Relaxed point defects in Mg4ZrN4 (P-1)

Each is one defect in a periodic cell, named by the atoms that it adds and removes. Nearby atoms may have rearranged, and its site needn't be the most stable one. Unless it was free, the lattice is the bulk crystal's, which may come from another functional.

One interstitial H atom (HMg32N32Zr8, net moment 0.7 μB), relaxed in r2SCAN with the lattice free:
73
Lattice="9.0293 -5.2286 -0.0195 6.463 2.665 -7.9286 19.796 7.8341 -7.9206" pbc="T T T"
Mg 29.401 7.767 -15.288
N 25.623 9.154 -14.938
Zr 28.491 5.39 -13.626
Mg 26.415 7.751 -13.633
N 24.7 6.528 -13.433
N 25.288 3.118 -12.047
Mg 27.455 2.674 -11.893
N 22.12 4.784 -11.861
Mg 20.055 5.189 -11.902
Mg 25.65 5.336 -11.868
Mg 23.864 7.944 -11.891
N 21.798 8.316 -11.92
N 27.677 4.772 -11.811
N 22.678 1.419 -10.368
N 19.211 6.605 -10.34
N 24.786 6.624 -10.327
Mg 20.938 0.183 -10.186
Zr 18.806 2.494 -10.181
Zr 24.422 2.477 -10.202
Mg 17.508 5.367 -10.174
Mg 23.081 5.377 -10.172
Zr 20.965 7.691 -10.148
N 23.888 3.942 -8.897
N 19.886 1.349 -8.797
N 25.456 1.337 -8.795
N 12.712 4.031 -8.836
N 18.292 3.968 -8.845
N 14.259 1.365 -8.727
N 22.013 6.525 -8.739
Mg 27.375 2.441 -8.585
Mg 10.576 2.466 -8.563
Mg 16.201 2.464 -8.575
Mg 21.804 2.462 -8.596
Mg 17.926 0.122 -8.523
Mg 14.51 5.342 -8.504
Mg 20.082 5.308 -8.501
Mg 15.175 -0.059 -7.379
Mg 17.373 5.124 -7.362
Mg 20.777 -0.01 -7.349
Mg 19.155 2.746 -7.262
Mg 7.882 2.787 -7.286
Mg 13.523 2.845 -7.28
Mg 24.638 2.75 -7.291
N 13.254 -1.284 -7.141
N 9.813 3.912 -7.126
N 15.449 3.932 -7.132
N 21.043 3.929 -7.143
N 11.392 1.287 -7.008
N 16.975 1.269 -7.015
N 22.701 1.319 -7.036
Mg 17.712 -0.186 -5.778
Zr 14.303 -2.435 -5.711
Mg 12.179 -0.123 -5.7
Zr 10.898 2.782 -5.7
Zr 16.492 2.768 -5.7
Mg 14.391 5.101 -5.708
N 16.063 -1.379 -5.515
N 10.461 -1.342 -5.522
N 12.673 3.856 -5.514
H 19.329 0.834 -4.953
Mg 11.39 -2.659 -3.976
Mg 9.658 0.069 -3.982
Mg 15.239 0.056 -3.984
N 7.593 0.452 -4.001
N 13.187 0.46 -4.026
Mg 7.965 2.528 -3.965
N 13.465 -3.048 -3.938
N 10.027 2.177 -3.933
N 10.579 -1.249 -2.413
Mg 8.875 -2.47 -2.231
Zr 6.75 -0.129 -2.213
N 9.648 -3.899 -0.929
Mg 5.881 -2.522 -0.564
